Relaxed point defects in Y4Al2O9 (P21/c)

Each is one defect in a periodic cell, named by the atoms that it adds and removes. Nearby atoms may have rearranged, and its site needn't be the most stable one. Unless it was free, the lattice is the bulk crystal's, which may come from another functional.

Cr in place of one Al atom (Al15CrO72Y32, charge +3), loosely relaxed in r2SCAN:
120
Lattice="-3.8337 0 -10.5588 7.373 -10.4701 0.0005 -7.373 -10.4701 -0.0005" pbc="T T T"
O -4.607 -13.13 -10.356
O -8.846 -13.423 -10.288
O -4.432 -2.77 -10.339
O -1.322 -13.299 -10.159
Y 0.798 -11.808 -9.901
Y -2.886 -11.722 -9.692
Y -6.393 -11.58 -9.629
Y -3.041 -1.191 -9.561
O -8.41 -10.619 -9.473
O -0.998 -10.544 -9.431
O 2.555 -10.387 -9.408
O -4.655 -10.295 -9.42
O -8.417 -7.786 -9.385
Al -6.785 -7.113 -9.373
Al 0.586 -7.115 -9.354
O -1.046 -7.753 -9.348
Al -2.674 -17.605 -9.237
Al -2.669 -7.106 -9.232
O -2.808 -15.894 -8.96
O -6.647 -5.436 -8.882
O -2.786 -5.401 -8.949
O -6.656 -15.94 -8.783
Y -4.696 -14.721 -8.581
Y -4.682 -4.248 -8.5
Y -1.066 -14.589 -8.308
Y -1.086 -4.139 -8.161
O -6.453 -13.294 -8.126
O 1.044 -13.205 -8.105
O 1.111 -8.024 -7.951
O -3.289 -13.171 -7.882
O -6.273 -7.994 -7.948
O -3.068 -2.809 -7.897
O -3.065 -18.457 -7.737
O -3.087 -7.94 -7.736
Y -8.365 -9.312 -7.604
Y -0.971 -9.322 -7.549
Y 2.613 -9.472 -7.281
Y -4.704 -9.422 -7.307
O -6.583 -10.738 -7.24
O 4.574 -10.714 -7.074
O 0.744 -10.654 -6.863
O -2.77 -10.623 -6.916
O -1.047 -12.995 -6.557
Al -6.743 -12.364 -6.638
Al 0.594 -12.361 -6.624
O -4.636 -15.642 -6.486
Al -2.663 -12.308 -6.49
Al -2.626 -1.881 -6.466
O -1.071 -15.789 -6.403
O -1.074 -5.31 -6.36
O -4.664 -5.19 -6.404
O -0.982 -2.507 -6.357
Y -6.509 -6.518 -6.168
Y 0.871 -6.509 -6.234
Y -2.868 -17.064 -5.964
Y -2.899 -6.581 -5.93
O -0.76 -18.558 -5.722
O -0.777 -8.002 -5.712
O 2.384 -7.974 -5.487
O -5.023 -8.072 -5.449
O 1.074 -12.958 -5.053
O -6.049 -12.731 -5.086
O -3.127 -2.407 -4.879
O -3.036 -12.839 -4.843
Y -4.674 -14.425 -4.672
Y -0.95 -14.365 -4.637
Y -1.003 -3.966 -4.519
Y 2.639 -14.443 -4.393
O 0.896 -5.235 -4.164
Al -1.164 -19.09 -4.116
O -2.794 -18.452 -4.098
O 0.792 -15.771 -4.137
O -2.839 -15.606 -4.1
Al -1.157 -8.566 -4.117
O -2.811 -5.183 -4.132
O -2.816 -8.007 -4.043
Al -4.456 -8.602 -3.895
Al 2.923 -8.534 -3.932
O -8.393 -10.288 -3.645
O -0.968 -10.233 -3.64
O 2.784 -10.231 -3.62
O -4.576 -10.295 -3.471
Y 0.959 -11.455 -3.249
Y -6.545 -11.414 -3.236
Y -2.675 -11.453 -3.109
Y 4.496 -11.618 -3.01
O -0.818 -12.903 -2.803
O -0.763 -2.45 -2.835
O -0.667 -18.185 -2.688
O -0.632 -7.696 -2.699
O 2.423 -12.944 -2.609
O 2.59 -7.618 -2.454
O -5.264 -13.313 -2.445
O -4.841 -7.721 -2.425
Y -2.609 -16.953 -2.322
Y -2.786 -6.384 -2.246
Y 0.805 -6.261 -2.097
Y 0.887 -16.708 -2.025
O 2.807 -15.51 -1.697
O -1.007 -5.004 -1.737
O -1.006 -15.501 -1.581
Al -1.117 -13.804 -1.348
O -2.91 -13.323 -1.311
O 2.912 -5.092 -1.289
Al -1.143 -3.319 -1.34
Cr -4.449 -13.934 -1.171
Al 2.955 -13.845 -1.204
O 4.587 -13.199 -1.215
O -6.452 -10.578 -1.118
O -2.733 -10.499 -1.092
O 0.972 -10.519 -1.144
O 4.556 -10.387 -1.146
Y -0.903 -19.67 -0.853
Y -0.848 -9.169 -0.89
Y -4.635 -9.225 -0.716
Y 2.749 -9.124 -0.68
O -2.509 -7.674 -0.415
O 4.846 -7.642 -0.405
O 0.599 -18.169 -0.223
O 0.637 -7.641 -0.247

Cr in place of one Al atom (Al15CrO72Y32, charge +1, atomic moments summing to 1.8 μB), loosely relaxed in r2SCAN:
120
Lattice="-3.8337 0 -10.5588 7.373 -10.4701 0.0005 -7.373 -10.4701 -0.0005" pbc="T T T"
O -4.455 -2.779 -10.353
O -4.451 -13.234 -10.35
O -8.681 -13.294 -10.165
O -1.296 -13.276 -10.16
Y -6.554 -11.797 -9.902
Y 0.807 -11.82 -9.91
Y -2.942 -11.737 -9.652
Y -2.933 -1.279 -9.68
O 2.577 -10.414 -9.452
O -8.379 -10.55 -9.426
O -0.999 -10.547 -9.4
O -4.78 -10.401 -9.428
O -8.429 -7.737 -9.354
Al -6.794 -7.092 -9.355
O -1.049 -7.738 -9.285
Al 0.587 -7.1 -9.338
Al -2.693 -17.592 -9.224
Al -2.687 -7.115 -9.198
O -2.821 -15.892 -8.917
O -6.652 -5.423 -8.858
O -2.827 -5.412 -8.942
O -6.65 -15.913 -8.802
Y -4.693 -14.697 -8.514
Y -4.698 -4.234 -8.508
Y -1.087 -14.55 -8.296
Y -1.103 -4.072 -8.295
O -6.365 -13.205 -8.118
O 1.016 -13.197 -8.111
O -3.181 -13.224 -7.888
O -6.282 -7.993 -7.941
O 1.124 -8 -7.936
O -3.175 -2.759 -7.894
O -3.086 -18.451 -7.735
O -3.099 -7.967 -7.713
Y -8.355 -9.318 -7.557
Y -0.979 -9.327 -7.514
Y 2.634 -9.501 -7.393
Y -4.757 -9.466 -7.319
O -2.8 -10.661 -6.975
O 4.577 -10.665 -6.988
O -6.629 -10.649 -6.893
O 0.765 -10.644 -6.878
Al -6.758 -12.355 -6.626
Al 0.618 -12.35 -6.618
O -1.02 -12.964 -6.51
Al -2.657 -12.329 -6.477
O -1.021 -2.503 -6.498
Al -2.655 -1.86 -6.485
O -1.059 -15.773 -6.424
O -4.661 -15.637 -6.407
O -1.086 -5.302 -6.418
O -4.665 -5.167 -6.4
Y -6.504 -6.501 -6.169
Y 0.829 -6.454 -6.227
Y -2.872 -17.008 -5.979
Y -2.905 -6.563 -5.927
O -0.804 -18.508 -5.68
O -0.757 -8.039 -5.669
O -4.997 -8.007 -5.475
O 2.398 -7.972 -5.513
O -6.22 -12.937 -5.074
O 1.135 -12.932 -5.059
O -3.061 -12.899 -4.874
O -3.074 -2.414 -4.879
Y -0.962 -14.372 -4.635
Y -0.961 -3.908 -4.624
Y -4.706 -14.445 -4.389
Y 2.655 -14.439 -4.383
O 0.812 -5.309 -4.161
Al -1.188 -19.089 -4.083
O -2.849 -18.445 -4.06
O 0.804 -15.768 -4.147
O -2.77 -15.648 -4.143
Al -1.185 -8.611 -4.073
O -2.782 -5.154 -4.131
O -2.818 -7.965 -4.043
Al -4.456 -8.586 -3.928
Cr 2.85 -8.61 -3.95
O 2.779 -10.317 -3.78
O -4.591 -10.289 -3.651
O -8.423 -10.276 -3.567
O -1.049 -10.288 -3.595
Y -6.456 -11.474 -3.243
Y 0.858 -11.515 -3.212
Y 4.561 -11.675 -2.996
Y -2.869 -11.621 -3.009
O -0.759 -12.983 -2.824
O -0.772 -2.491 -2.832
O -0.704 -18.166 -2.679
O -0.633 -7.728 -2.667
O -4.955 -12.954 -2.613
O 2.441 -12.922 -2.612
O -4.859 -7.729 -2.443
O 2.534 -7.743 -2.438
Y -2.73 -16.836 -2.25
Y -2.773 -6.384 -2.262
Y 0.849 -16.706 -2.048
Y 0.822 -6.212 -2.035
O 2.789 -15.501 -1.717
O 2.803 -5.054 -1.708
O -1.024 -15.531 -1.584
O -1.022 -5.057 -1.626
Al -1.16 -13.826 -1.331
Al -1.15 -3.358 -1.342
Al -4.429 -13.853 -1.206
Al 2.94 -13.839 -1.205
O -2.795 -13.211 -1.223
O 4.585 -13.222 -1.223
O 4.51 -10.397 -1.162
O -6.433 -10.534 -1.136
O 0.965 -10.522 -1.139
O -2.828 -10.392 -1.141
Y -0.909 -19.678 -0.906
Y -0.899 -9.196 -0.879
Y -4.656 -9.147 -0.663
Y 2.724 -9.138 -0.579
O 4.807 -7.663 -0.39
O -2.526 -7.643 -0.398
O 0.589 -18.165 -0.213
O 0.649 -7.697 -0.207

Cr in place of one Al atom (Al15CrO72Y32, charge -1, atomic moments summing to 3.2 μB), loosely relaxed in r2SCAN:
120
Lattice="-3.8337 0 -10.5588 7.373 -10.4701 0.0005 -7.373 -10.4701 -0.0005" pbc="T T T"
O -4.43 -13.28 -10.351
O -4.472 -2.756 -10.323
O -1.274 -13.281 -10.163
O -8.582 -13.167 -9.938
Y -6.598 -11.833 -9.923
Y 0.823 -11.806 -9.908
Y -2.948 -11.748 -9.676
Y -2.933 -1.258 -9.646
O -1.007 -10.552 -9.414
O -8.391 -10.493 -9.418
O -4.773 -10.407 -9.425
O 2.589 -10.395 -9.426
Al -6.78 -7.088 -9.357
Al 0.591 -7.102 -9.354
O -8.418 -7.712 -9.338
O -1.049 -7.731 -9.335
Al -2.684 -17.586 -9.218
Al -2.686 -7.114 -9.21
O -2.809 -15.885 -8.939
O -6.627 -5.422 -8.863
O -2.801 -5.409 -8.919
O -6.644 -15.911 -8.827
Y -4.682 -14.704 -8.5
Y -4.683 -4.226 -8.505
Y -1.075 -14.549 -8.298
Y -1.067 -4.08 -8.244
O -6.313 -13.207 -8.084
O 1.016 -13.208 -8.117
O -6.26 -7.995 -7.952
O 1.108 -8.012 -7.954
O -3.156 -13.232 -7.895
O -3.225 -2.731 -7.85
O -3.082 -18.451 -7.739
O -3.082 -7.977 -7.726
Y -8.345 -9.312 -7.544
Y -0.978 -9.326 -7.546
Y -4.745 -9.479 -7.33
Y 2.629 -9.471 -7.317
O -2.795 -10.668 -6.968
O -6.622 -10.649 -6.867
O 0.757 -10.65 -6.896
O 4.593 -10.646 -6.942
Al -6.742 -12.359 -6.609
Al 0.63 -12.353 -6.629
O -1.004 -12.965 -6.517
Al -2.644 -12.338 -6.479
O -1.016 -2.495 -6.503
Al -2.649 -1.849 -6.461
O -1.034 -15.783 -6.447
O -4.638 -15.673 -6.409
O -1.068 -5.321 -6.402
O -4.651 -5.174 -6.405
Y -6.492 -6.5 -6.175
Y 0.874 -6.505 -6.176
Y -2.861 -17.037 -5.957
Y -2.88 -6.575 -5.932
O -0.765 -18.513 -5.68
O -0.777 -8.059 -5.683
O -4.984 -8.006 -5.489
O 2.368 -8.031 -5.484
O -6.228 -12.97 -5.067
O 1.168 -12.93 -5.079
O -3.03 -12.923 -4.883
O -3.056 -2.423 -4.863
Y -0.944 -14.361 -4.636
Y -0.941 -3.908 -4.613
Y 2.674 -14.44 -4.383
Y -4.674 -14.487 -4.309
O 0.829 -15.77 -4.153
O -2.69 -15.663 -4.2
O 0.779 -5.324 -4.191
Al -1.183 -19.085 -4.083
O -2.824 -18.458 -4.069
Al -1.181 -8.62 -4.074
O -2.817 -7.974 -4.053
O -2.781 -5.166 -4.144
Al -4.456 -8.583 -3.934
Al 2.913 -8.607 -3.935
O -4.593 -10.282 -3.672
O 2.786 -10.312 -3.667
O -8.416 -10.278 -3.577
O -1.028 -10.284 -3.575
Y -6.447 -11.48 -3.252
Y 0.904 -11.483 -3.226
Y -2.883 -11.667 -2.98
Y 4.526 -11.629 -3.005
O -0.748 -12.991 -2.831
O -0.749 -2.488 -2.836
O -0.648 -18.186 -2.68
O -4.877 -12.897 -2.731
O -0.663 -7.713 -2.669
O 2.439 -12.95 -2.608
O -4.859 -7.722 -2.452
O 2.508 -7.774 -2.44
Y -2.746 -16.858 -2.314
Y -2.747 -6.389 -2.271
O -4.551 -15.54 -2.129
Y 0.86 -6.206 -2.074
Y 0.846 -16.691 -2.047
O 2.811 -15.513 -1.698
O -1.04 -15.53 -1.615
O -1.046 -5.054 -1.641
Al -1.202 -13.822 -1.337
Al -1.104 -3.35 -1.339
Al 2.973 -13.847 -1.205
O 4.611 -13.21 -1.23
O -2.805 -13.142 -1.2
Cr -4.739 -13.892 -1.135
O -6.427 -10.533 -1.127
O 0.949 -10.537 -1.126
O -2.841 -10.358 -1.142
O 4.54 -10.391 -1.137
Y -0.899 -19.671 -0.902
Y -0.901 -9.2 -0.887
Y -4.65 -9.129 -0.661
Y 2.716 -9.139 -0.654
O -2.534 -7.644 -0.401
O 4.83 -7.64 -0.408
O 0.608 -18.159 -0.209
O 0.609 -7.677 -0.203

Cr in place of one Al atom (Al15CrO72Y32, charge -3, atomic moments summing to 3.4 μB), loosely relaxed in r2SCAN:
120
Lattice="-3.8337 0 -10.5588 7.373 -10.4701 0.0005 -7.373 -10.4701 -0.0005" pbc="T T T"
O -4.484 -13.272 -10.35
O -4.416 -2.76 -10.32
O -8.654 -13.277 -10.155
O -1.365 -13.337 -10.145
Y -6.559 -11.824 -9.912
Y 0.87 -11.723 -9.773
Y -2.965 -11.749 -9.665
Y -2.919 -1.239 -9.624
O -1.048 -10.575 -9.5
O -1.06 -7.746 -9.466
O -8.357 -10.541 -9.402
O -4.837 -10.433 -9.406
O 2.678 -10.376 -9.398
Al -6.763 -7.109 -9.362
Al 0.567 -7.09 -9.397
O -8.395 -7.726 -9.293
Al -2.688 -7.136 -9.275
Al -2.657 -17.587 -9.211
O -2.788 -5.424 -8.974
O -6.679 -15.875 -8.923
O -2.837 -15.896 -8.921
O -6.626 -5.44 -8.903
Y -4.712 -14.716 -8.483
Y -4.677 -4.268 -8.525
Y -1.081 -14.573 -8.289
Y -1.082 -4.096 -8.282
O 1.002 -13.305 -8.11
O -6.355 -13.194 -8.093
O 1.041 -7.996 -7.976
O -3.166 -13.259 -7.882
O -6.237 -7.985 -7.942
O -3.183 -2.776 -7.862
O -3.04 -18.476 -7.76
O -3.079 -7.978 -7.776
Y -0.989 -9.292 -7.668
Y -8.359 -9.313 -7.538
Y -4.736 -9.475 -7.342
Y 2.622 -9.419 -7.268
O 0.726 -10.734 -7.241
O -2.799 -10.689 -7.037
O 4.598 -10.677 -7.018
O -6.612 -10.638 -6.858
Al 0.625 -12.367 -6.666
Al -6.753 -12.343 -6.606
O -1.01 -12.967 -6.476
Al -2.652 -12.341 -6.487
O -1.016 -2.485 -6.503
Al -2.652 -1.853 -6.469
O -1.025 -15.783 -6.42
O -4.701 -15.542 -6.391
O -1.081 -5.275 -6.412
O -4.652 -5.18 -6.432
Y -6.486 -6.506 -6.158
Y 0.855 -6.521 -6.116
Y -2.93 -17.074 -5.898
Y -2.844 -6.628 -5.921
O -0.879 -8.021 -5.809
O 2.551 -7.769 -5.759
O -0.762 -18.536 -5.674
O -4.932 -7.998 -5.496
O 1.233 -12.84 -5.118
O -6.238 -12.913 -5.046
O -3.089 -12.879 -4.885
O -3.046 -2.381 -4.85
Y -0.968 -14.395 -4.603
Y -0.962 -3.883 -4.608
Y 2.674 -14.407 -4.408
Y -4.727 -14.438 -4.338
O 0.844 -15.756 -4.172
O -2.774 -15.602 -4.155
Al -1.256 -19.091 -4.077
O -2.861 -18.415 -4.051
Cr 2.487 -8.757 -4.087
Al -0.9 -8.625 -4.101
O -2.713 -8.008 -4.089
O 0.771 -5.261 -4.142
O -2.784 -5.148 -4.143
Al -4.353 -8.597 -3.96
O -4.585 -10.294 -3.722
O -8.439 -10.301 -3.615
O -1.138 -10.259 -3.421
Y -6.472 -11.432 -3.235
Y 0.916 -11.387 -3.238
Y -2.863 -11.612 -3.016
O -0.755 -12.962 -2.862
Y 4.54 -11.635 -2.907
O 2.845 -10.308 -2.934
O -0.74 -2.502 -2.785
O -0.612 -18.231 -2.689
O 2.417 -13.021 -2.615
O -4.951 -12.868 -2.597
O -0.772 -7.649 -2.601
O -4.803 -7.751 -2.482
Y -2.822 -16.93 -2.308
Y -2.717 -6.418 -2.29
O 2.605 -7.603 -2.216
Y 0.871 -16.718 -2.079
Y 0.871 -6.296 -2.059
O 2.775 -4.949 -1.831
O -0.982 -15.517 -1.703
O 2.813 -15.555 -1.643
O -1.025 -5.052 -1.574
Al -1.14 -13.827 -1.373
Al -1.154 -3.353 -1.298
Al 2.944 -13.874 -1.179
Al -4.432 -13.807 -1.22
O -2.782 -13.218 -1.243
O 4.578 -13.218 -1.14
O 0.82 -10.606 -1.078
O -6.389 -10.524 -1.122
O -2.894 -10.426 -1.119
O 4.719 -10.437 -1.016
Y -0.849 -19.645 -0.853
Y 2.725 -9.314 -0.877
Y -0.951 -9.231 -0.948
Y -4.637 -9.106 -0.64
O -2.6 -7.7 -0.408
O 5.001 -7.585 -0.387
O 0.714 -18.148 -0.232
O 0.462 -7.693 -0.195

Cr in place of one Al atom (Al15CrO72Y32, charge -2, atomic moments summing to 3.8 μB), loosely relaxed in r2SCAN:
120
Lattice="-3.8337 0 -10.5588 7.373 -10.4701 0.0005 -7.373 -10.4701 -0.0005" pbc="T T T"
O -4.386 -13.301 -10.351
O -4.483 -2.74 -10.333
O -1.268 -13.277 -10.169
O -8.586 -13.049 -9.896
Y -6.643 -11.836 -9.93
Y 0.825 -11.807 -9.918
Y -2.948 -11.749 -9.682
Y -2.925 -1.24 -9.66
O -1.006 -10.549 -9.403
O -8.399 -10.434 -9.419
O -4.765 -10.403 -9.43
O 2.567 -10.38 -9.426
Al -6.776 -7.077 -9.365
O -8.417 -7.682 -9.34
O -1.052 -7.72 -9.318
Al 0.596 -7.108 -9.341
Al -2.684 -17.572 -9.217
Al -2.698 -7.127 -9.195
O -2.801 -15.872 -8.938
O -6.629 -5.409 -8.881
O -2.86 -5.452 -8.793
O -6.577 -15.958 -8.717
Y -4.664 -14.695 -8.484
Y -4.696 -4.211 -8.506
Y -1.055 -4.119 -8.357
Y -1.073 -14.536 -8.297
O -6.285 -13.2 -8.095
O 0.996 -13.199 -8.121
O 1.1 -8.051 -7.957
O -6.257 -7.982 -7.957
O -3.138 -13.219 -7.889
O -3.28 -2.696 -7.857
O -3.083 -18.443 -7.741
O -3.076 -8.013 -7.718
Y -8.348 -9.297 -7.547
Y -0.975 -9.325 -7.53
Y -4.753 -9.485 -7.335
Y 2.632 -9.474 -7.31
O -6.633 -10.651 -6.881
O -2.8 -10.664 -6.942
O 0.762 -10.65 -6.873
O 4.606 -10.634 -6.938
Al -6.753 -12.364 -6.627
Al 0.632 -12.351 -6.625
O -1.024 -2.507 -6.564
O -1.027 -15.779 -6.454
O -1.002 -12.957 -6.502
Al -2.642 -12.333 -6.462
Al -2.648 -1.847 -6.481
O -4.615 -15.658 -6.395
O -1.064 -5.308 -6.434
O -4.672 -5.161 -6.395
Y -6.495 -6.499 -6.17
Y 0.885 -6.483 -6.207
Y -2.872 -6.545 -5.973
Y -2.865 -17.028 -5.945
O -0.776 -18.506 -5.673
O -0.755 -8.052 -5.681
O -5.002 -8.011 -5.495
O 2.38 -8.016 -5.49
O -6.256 -12.973 -5.076
O 1.173 -12.932 -5.079
O -3.03 -12.923 -4.871
O -3.043 -2.421 -4.878
Y -0.936 -14.356 -4.632
Y -0.94 -3.896 -4.65
Y 2.68 -14.436 -4.382
Y -4.68 -14.469 -4.279
O 0.835 -15.771 -4.151
O -2.651 -15.66 -4.208
O 0.751 -5.319 -4.214
O -2.781 -5.162 -4.162
Al -1.188 -19.092 -4.078
O -2.827 -18.456 -4.05
Al -1.181 -8.612 -4.077
O -2.817 -7.966 -4.088
Al -4.451 -8.58 -3.947
Al 2.909 -8.615 -3.942
O -4.592 -10.274 -3.667
O 2.789 -10.328 -3.717
O -8.429 -10.286 -3.581
O -1.024 -10.27 -3.553
Y -6.419 -11.506 -3.228
Y 0.9 -11.478 -3.228
Y 4.53 -11.63 -3.018
Y -2.932 -11.71 -2.938
O -0.742 -12.995 -2.822
O -0.753 -2.499 -2.842
O -0.629 -18.199 -2.684
O -4.884 -12.881 -2.679
O -0.684 -7.699 -2.667
O 2.437 -12.947 -2.611
O -4.844 -7.712 -2.463
O 2.473 -7.824 -2.438
Y -2.744 -16.845 -2.311
O -4.542 -15.605 -2.305
Y -2.734 -6.389 -2.292
Y 0.851 -16.692 -2.052
Y 0.868 -6.195 -2.079
O 2.813 -15.511 -1.707
O -1.024 -15.537 -1.618
O -1.059 -5.063 -1.625
Al -1.19 -13.831 -1.325
Al -1.106 -3.357 -1.345
Al 2.973 -13.846 -1.211
O -2.797 -13.186 -1.168
O 4.609 -13.208 -1.238
O -6.436 -10.506 -1.125
O 0.955 -10.538 -1.128
O -2.85 -10.359 -1.137
O 4.531 -10.386 -1.144
Cr -4.69 -14.144 -1
Y -0.901 -19.663 -0.898
Y -0.906 -9.206 -0.904
Y -4.652 -9.113 -0.66
Y 2.71 -9.129 -0.64
O -2.541 -7.646 -0.407
O 4.826 -7.638 -0.399
O 0.605 -18.144 -0.207
O 0.602 -7.688 -0.19

Cr in place of one Al atom (Al15CrO72Y32, atomic moments summing to 2.7 μB), loosely relaxed in r2SCAN:
120
Lattice="-3.8337 0 -10.5588 7.373 -10.4701 0.0005 -7.373 -10.4701 -0.0005" pbc="T T T"
O -4.386 -2.801 -10.37
O -4.441 -13.264 -10.346
O -1.29 -13.278 -10.157
O -8.57 -13.183 -9.994
Y -6.582 -11.778 -9.857
Y 0.802 -11.795 -9.897
Y -2.947 -11.746 -9.664
Y -2.946 -1.243 -9.627
O -1.012 -10.551 -9.419
O -8.397 -10.498 -9.42
O -4.776 -10.397 -9.419
O 2.579 -10.406 -9.43
Al -6.791 -7.086 -9.355
Al 0.58 -7.101 -9.359
O -8.427 -7.718 -9.34
O -1.057 -7.74 -9.338
Al -2.693 -17.589 -9.217
Al -2.687 -7.108 -9.223
O -2.793 -5.397 -8.971
O -2.82 -15.886 -8.943
O -6.637 -5.42 -8.858
O -6.658 -15.906 -8.847
Y -4.69 -14.705 -8.502
Y -4.68 -4.232 -8.514
Y -1.088 -14.555 -8.297
Y -1.077 -4.077 -8.235
O -6.332 -13.217 -8.076
O 1.031 -13.202 -8.12
O 1.104 -8.006 -7.958
O -3.172 -13.231 -7.89
O -6.272 -7.991 -7.949
O -3.185 -2.757 -7.867
O -3.088 -18.449 -7.732
O -3.096 -7.957 -7.734
Y -8.354 -9.305 -7.545
Y -0.987 -9.322 -7.548
Y -4.751 -9.466 -7.322
Y 2.618 -9.473 -7.319
O -2.8 -10.663 -6.974
O 4.579 -10.664 -6.98
O -6.627 -10.658 -6.915
O 0.746 -10.652 -6.907
Al -6.744 -12.358 -6.599
Al 0.623 -12.355 -6.63
O -1.013 -12.97 -6.522
Al -2.652 -12.334 -6.479
O -1.014 -2.496 -6.476
Al -2.651 -1.857 -6.467
O -1.06 -15.782 -6.433
O -4.654 -15.665 -6.406
O -1.078 -5.323 -6.406
O -4.656 -5.175 -6.411
Y -6.507 -6.496 -6.174
Y 0.863 -6.512 -6.181
Y -2.879 -17.039 -5.948
Y -2.892 -6.574 -5.928
O -0.772 -18.517 -5.679
O -0.79 -8.057 -5.687
O -5.005 -8.01 -5.487
O 2.365 -8.027 -5.488
O -6.211 -12.938 -5.051
O 1.147 -12.931 -5.072
O -3.046 -12.911 -4.877
O -3.071 -2.42 -4.867
Y -0.964 -14.364 -4.635
Y -0.963 -3.919 -4.61
Y 2.661 -14.44 -4.387
Y -4.697 -14.479 -4.345
O -2.741 -15.654 -4.165
O 0.782 -5.324 -4.189
Al -1.185 -19.086 -4.081
O -2.828 -18.466 -4.07
O 0.812 -15.764 -4.147
Al -1.207 -8.635 -4.091
O -2.836 -7.979 -4.057
O -2.791 -5.165 -4.135
Al -4.476 -8.584 -3.933
Al 2.909 -8.611 -3.944
O -4.604 -10.285 -3.656
O 2.776 -10.313 -3.67
O -8.411 -10.278 -3.57
O -1.052 -10.305 -3.614
Y -6.465 -11.472 -3.233
Y 0.898 -11.481 -3.228
Y -2.871 -11.623 -3.006
Y 4.511 -11.626 -3.005
O -0.774 -12.981 -2.821
O -0.751 -2.498 -2.833
O -0.674 -18.177 -2.673
O -4.898 -12.935 -2.673
O -0.685 -7.749 -2.677
O 2.434 -12.948 -2.607
O 2.513 -7.765 -2.452
O -4.873 -7.719 -2.452
Y -2.747 -16.889 -2.309
Y -2.77 -6.395 -2.268
Y 0.82 -6.282 -2.105
Y 0.836 -16.694 -2.04
O 2.749 -5.05 -1.998
O 2.799 -15.511 -1.696
O -1.022 -5.06 -1.658
O -1.064 -15.528 -1.607
Al -1.177 -13.822 -1.329
Al -1.141 -3.36 -1.348
Al 2.956 -13.846 -1.198
O 4.597 -13.211 -1.207
O -2.796 -13.126 -1.172
Cr -4.493 -13.878 -1.138
O -6.43 -10.541 -1.119
O 0.936 -10.536 -1.128
O -2.839 -10.371 -1.134
O 4.529 -10.395 -1.138
Y -0.907 -19.68 -0.899
Y -0.912 -9.203 -0.873
Y -4.658 -9.13 -0.665
Y 2.707 -9.142 -0.657
O -2.54 -7.641 -0.399
O 4.819 -7.65 -0.41
O 0.598 -18.167 -0.207
O 0.606 -7.684 -0.215

Cr in place of one Al atom (Al15CrO72Y32, charge +2, atomic moments summing to 0.9 μB), loosely relaxed in r2SCAN:
120
Lattice="-3.8337 0 -10.5588 7.373 -10.4701 0.0005 -7.373 -10.4701 -0.0005" pbc="T T T"
O -4.583 -13.152 -10.357
O -4.419 -2.783 -10.354
O -8.729 -13.361 -10.205
O -1.326 -13.301 -10.166
Y 0.803 -11.803 -9.901
Y -2.906 -11.729 -9.695
Y -6.439 -11.629 -9.698
Y -3.005 -1.217 -9.59
O -8.412 -10.58 -9.469
O -1.002 -10.55 -9.431
O 2.568 -10.401 -9.419
O -4.691 -10.326 -9.433
O -8.418 -7.763 -9.381
Al -6.785 -7.1 -9.375
Al 0.586 -7.119 -9.354
O -1.048 -7.754 -9.342
Al -2.679 -17.599 -9.236
Al -2.674 -7.112 -9.228
O -2.811 -15.89 -8.966
O -6.649 -5.425 -8.888
O -2.797 -5.413 -8.927
O -6.649 -15.945 -8.784
Y -4.698 -14.717 -8.573
Y -4.681 -4.246 -8.506
Y -1.072 -14.58 -8.309
Y -1.081 -4.129 -8.197
O -6.433 -13.291 -8.125
O 1.043 -13.204 -8.113
O -6.271 -7.985 -7.951
O 1.11 -8.03 -7.954
O -3.264 -13.183 -7.887
O -3.091 -2.803 -7.894
O -3.069 -18.453 -7.739
O -3.089 -7.957 -7.737
Y -8.365 -9.305 -7.6
Y -0.973 -9.327 -7.549
Y 2.618 -9.475 -7.297
Y -4.719 -9.439 -7.324
O -6.604 -10.727 -7.225
O 4.581 -10.705 -7.059
O 0.749 -10.658 -6.873
O -2.778 -10.629 -6.929
Al -6.747 -12.361 -6.651
O -1.038 -12.991 -6.556
Al 0.603 -12.364 -6.629
O -4.637 -15.644 -6.471
Al -2.658 -12.311 -6.493
Al -2.629 -1.879 -6.472
O -1.068 -15.792 -6.414
O -1.072 -5.318 -6.373
O -4.667 -5.193 -6.406
O -0.988 -2.512 -6.383
Y -6.51 -6.521 -6.161
Y 0.872 -6.511 -6.227
Y -2.872 -17.059 -5.955
Y -2.896 -6.582 -5.94
O -0.763 -18.557 -5.71
O -0.773 -8.025 -5.704
O -5.028 -8.08 -5.461
O 2.389 -7.982 -5.493
O 1.091 -12.957 -5.06
O -6.065 -12.743 -5.103
O -3.026 -12.848 -4.854
O -3.12 -2.41 -4.883
Y -4.679 -14.412 -4.62
Y -0.951 -14.365 -4.639
Y -0.994 -3.964 -4.538
Y 2.644 -14.446 -4.392
O 0.884 -5.246 -4.172
Al -1.17 -19.084 -4.1
O -2.802 -18.446 -4.084
O 0.795 -15.772 -4.141
O -2.824 -15.612 -4.118
Al -1.168 -8.582 -4.106
O -2.821 -7.998 -4.054
O -2.805 -5.178 -4.145
Al -4.458 -8.605 -3.907
Al 2.921 -8.55 -3.937
O -8.391 -10.28 -3.615
O -0.996 -10.247 -3.605
O 2.785 -10.25 -3.645
O -4.576 -10.297 -3.495
Y 0.947 -11.459 -3.247
Y -6.521 -11.44 -3.229
Y -2.718 -11.508 -3.063
Y 4.501 -11.619 -3.016
O -0.783 -12.928 -2.813
O -0.778 -2.457 -2.845
O -0.674 -18.175 -2.679
O -0.64 -7.696 -2.697
O 2.433 -12.941 -2.614
O -5.179 -13.235 -2.537
O 2.567 -7.656 -2.456
O -4.848 -7.718 -2.439
Y -2.658 -16.915 -2.299
Y -2.779 -6.385 -2.263
Y 0.825 -6.247 -2.087
Y 0.87 -16.702 -2.03
O 2.807 -15.508 -1.709
O -1.011 -5.012 -1.736
O -1.015 -15.509 -1.578
Al -1.159 -13.809 -1.35
O 2.862 -5.101 -1.373
O -2.875 -13.235 -1.334
Al -1.145 -3.327 -1.35
Cr -4.455 -13.897 -1.169
Al 2.955 -13.845 -1.208
O 4.588 -13.2 -1.21
O -6.448 -10.569 -1.122
O 0.967 -10.522 -1.144
O -2.758 -10.443 -1.097
O 4.548 -10.391 -1.148
Y -0.904 -19.673 -0.873
Y -0.861 -9.17 -0.898
Y -4.645 -9.198 -0.711
Y 2.74 -9.127 -0.675
O -2.51 -7.652 -0.417
O 4.838 -7.653 -0.404
O 0.599 -18.171 -0.221
O 0.632 -7.649 -0.24
